Relaxed structures: Amm2 KNbO3(100) on Pm-3m BaSnO3(100)

2 cells of KNbO3(100) on 2 of BaSnO3(100), with [001] along [011]; the film is strained by +2.6% and +2.3% in the plane and −1.4% along its normal. The learned potential PET-MAD placed the film on the substrate, for up to three pairs of terminations. DFT then relaxed up to 6 Å on each side of the interface, with the rest of the substrate held and the rest of the film rigid, and the same atoms of each slab alone.

The interface (10 Ba, 10 K, 10 Nb, 60 O and 10 Sn atoms), relaxed in r2SCAN+rVV10:
100
Lattice="4.1233 4.1233 0 -4.1233 4.1233 0 0 0 53.76" pbc="T T F"
O 2.059 2.06 6.734
O 2.059 6.183 6.734
Ba -4.122 4.122 6.858
Ba 0.001 4.122 6.858
O 0 2.06 8.794
O -2.061 4.122 8.794
O 2.062 4.122 8.794
Sn -2.063 6.183 8.773
O 0 6.183 8.794
Sn 2.061 6.183 8.773
O -2.063 2.062 10.844
O 2.061 2.062 10.844
Ba -0.003 4.12 10.873
Ba 4.121 4.12 10.873
Sn -2.062 2.062 12.907
O 0 2.062 12.907
Sn 2.062 2.062 12.907
O -2.062 4.123 12.907
O 2.062 4.123 12.907
O 0 6.185 12.907
Ba 0 0 14.968
O -2.062 2.062 14.968
O 2.062 2.062 14.968
Ba 0 4.123 14.968
Sn -2.062 2.062 17.03
O 0 2.062 17.03
Sn 2.062 2.062 17.03
O -2.062 4.123 17.03
O 2.062 4.123 17.03
O 0 6.185 17.03
Ba 0 0 19.092
O -2.062 2.062 19.092
O 2.062 2.062 19.092
Ba 0 4.123 19.092
Sn -2.061 2.063 21.131
O 0.004 2.062 21.151
Sn 2.062 2.062 21.162
O -2.062 4.128 21.15
O 2.064 4.121 21.155
O -0.002 6.187 21.154
O -2.057 2.067 23.162
Ba 0.002 4.126 23.222
Ba 0 0.001 23.267
O 2.06 2.06 23.253
Sn -2.057 2.067 25.154
O -0.023 2.106 25.268
Sn 2.061 2.061 25.323
O -2.018 4.101 25.269
O 2.029 4.152 25.258
O 0.028 6.152 25.259
K 0.038 4.163 27.166
O 2.078 2.08 27.393
Nb 2.312 2.315 29.185
O 2.11 4.202 29.238
O 0.076 6.235 29.238
O -0.052 2.14 29.27
O -1.985 4.073 29.269
Nb -1.882 2.243 29.446
K 0.184 0.185 31.216
K 0.16 4.286 31.241
O -2.02 2.105 31.296
O 2.124 2.127 31.278
O 0.048 2.179 33.246
Nb -1.794 2.332 33.246
Nb 2.329 2.332 33.246
O -1.949 4.173 33.247
O 2.174 4.173 33.247
O 0.048 6.302 33.246
K 0.18 0.182 35.202
O -2.019 2.107 35.202
O 2.104 2.107 35.202
K 0.18 4.306 35.202
O 0.048 2.179 37.155
Nb -1.794 2.332 37.156
Nb 2.329 2.332 37.156
O -1.949 4.173 37.157
O 2.174 4.173 37.157
O 0.048 6.302 37.155
K 0.18 0.182 39.111
O -2.019 2.107 39.111
O 2.104 2.107 39.111
K 0.18 4.306 39.111
O 0.048 2.179 41.065
Nb -1.794 2.332 41.065
Nb 2.329 2.332 41.065
O -1.949 4.173 41.066
O 2.174 4.173 41.066
O 0.048 6.302 41.065
O -2.003 2.122 43.004
O -2.017 6.229 43.019
K 0.156 0.157 43.067
K 0.175 4.298 43.096
Nb 2.23 2.229 44.863
O 0.109 2.103 45.128
O 2.147 4.061 45.101
O -2.019 4.23 45.133
O -0.059 6.27 45.1
Nb -1.817 2.308 45.21
O -2.039 2.079 46.944
K 0.08 0.083 47.023

The strained slab of Amm2 KNbO3(100) alone (10 K, 10 Nb and 30 O atoms), relaxed in r2SCAN+rVV10:
50
Lattice="4.1233 4.1233 0 -4.1233 4.1233 0 0 0 33.6" pbc="T T F"
O 2.077 2.081 7.017
K 0.071 4.203 6.955
Nb 2.302 2.309 8.754
O 2.099 4.236 8.813
O 0.106 6.229 8.816
O -0.056 2.15 8.857
O -1.979 4.072 8.856
Nb -1.897 2.232 9.091
K 0.184 0.19 10.86
O -2.013 2.116 10.929
O 2.123 2.13 10.933
K 0.159 4.29 10.897
O 0.049 2.185 12.891
Nb -1.793 2.338 12.891
Nb 2.33 2.338 12.891
O -1.948 4.179 12.892
O 2.175 4.179 12.892
O 0.049 6.308 12.891
K 0.181 0.188 14.846
O -2.018 2.113 14.846
O 2.105 2.113 14.846
K 0.181 4.312 14.846
O 0.049 2.185 16.8
Nb -1.793 2.338 16.8
Nb 2.33 2.338 16.8
O -1.948 4.179 16.801
O 2.175 4.179 16.801
O 0.049 6.308 16.8
K 0.181 0.188 18.756
O -2.018 2.113 18.756
O 2.105 2.113 18.756
K 0.181 4.312 18.756
O 0.049 2.185 20.709
Nb -1.793 2.338 20.709
Nb 2.33 2.338 20.709
O -1.948 4.179 20.711
O 2.175 4.179 20.711
O 0.049 6.308 20.709
O -2.002 2.128 22.649
K 0.157 0.163 22.711
O 2.108 2.112 22.664
K 0.176 4.304 22.741
Nb 2.231 2.235 24.508
O 2.148 4.067 24.746
O -0.058 6.276 24.745
O 0.11 2.109 24.773
O -2.018 4.236 24.778
Nb -1.816 2.314 24.855
O -2.038 2.085 26.589
K 0.081 0.089 26.668

The interface (10 Ba, 10 K, 10 Nb, 60 O and 10 Sn atoms), relaxed in r2SCAN+rVV10:
100
Lattice="4.1233 4.1233 0 -4.1233 4.1233 0 0 0 56" pbc="T T F"
O -0.001 2.059 7.59
Sn 2.06 2.06 7.608
O -2.059 4.122 7.59
O 2.064 4.122 7.59
O -0.001 6.182 7.59
Sn 2.06 6.184 7.608
Ba -0.002 4.12 9.581
O -2.062 6.184 9.634
O 2.062 6.184 9.634
Ba -0.002 8.243 9.581
O 0.001 2.061 11.69
O -2.059 4.122 11.691
O 2.064 4.122 11.691
Sn -2.061 6.183 11.696
O 0.001 6.184 11.69
Sn 2.062 6.183 11.696
Ba 0 0 13.751
O -2.062 2.062 13.751
O 2.062 2.062 13.751
Ba 0 4.123 13.751
Sn -2.062 2.062 15.813
O 0 2.062 15.813
Sn 2.062 2.062 15.813
O -2.062 4.123 15.813
O 2.062 4.123 15.813
O 0 6.185 15.813
Ba 0 0 17.874
O -2.062 2.062 17.874
O 2.062 2.062 17.874
Ba 0 4.123 17.874
Sn -2.062 2.062 19.936
O 0 2.062 19.936
Sn 2.062 2.062 19.936
O -2.062 4.123 19.936
O 2.062 4.123 19.936
O 0 6.185 19.936
Ba 0 0.001 21.966
O -2.063 2.065 21.998
Ba -0.001 4.124 21.982
O -2.061 6.183 21.99
O 0.006 2.05 24.039
O -2.074 4.131 24.045
O 2.074 4.118 24.035
O -0.007 6.199 24.041
Sn 2.062 2.064 24.067
Sn 2.06 6.185 24.071
Ba 0 0.008 25.918
Ba -0.006 4.121 26.036
O 2.06 2.068 26.13
O 2.064 6.179 26.089
K 2.111 2.134 28.698
O -0.009 4.135 28.783
Nb 0.231 4.377 30.532
O 0.064 2.011 30.631
O -2.133 4.209 30.633
O 2.146 4.174 30.59
O 0.029 6.292 30.588
Nb 0.154 0.175 30.852
K 2.206 2.229 32.65
K -1.891 2.253 32.615
O 0.029 0.051 32.694
O 0.048 4.193 32.688
Nb 0.254 0.277 34.648
O 0.099 2.118 34.649
O -2.027 4.247 34.648
O 2.096 4.247 34.648
Nb 0.254 4.4 34.648
O 0.099 6.241 34.649
O 0.029 0.051 36.603
K -1.895 2.25 36.603
K 2.228 2.25 36.603
O 0.029 4.175 36.603
Nb 0.254 0.277 38.557
O 0.099 2.118 38.558
O -2.027 4.247 38.557
O 2.096 4.247 38.557
Nb 0.254 4.4 38.557
O 0.099 6.241 38.558
O 0.029 0.051 40.512
K -1.895 2.25 40.512
K 2.228 2.25 40.512
O 0.029 4.175 40.512
Nb 0.254 0.277 42.466
O 0.099 2.118 42.467
O -2.027 4.247 42.466
O 2.096 4.247 42.466
Nb 0.254 4.4 42.466
O 0.099 6.241 42.467
O 0.045 0.067 44.406
O 0.032 4.174 44.42
K -1.919 2.225 44.468
K 2.223 2.243 44.498
Nb 0.155 4.297 46.265
O 0.029 2.174 46.535
O -1.966 4.171 46.529
O 1.989 4.214 46.501
O 0.072 6.129 46.502
Nb 0.232 0.253 46.611
O 0.009 0.023 48.346
K -1.995 2.151 48.425
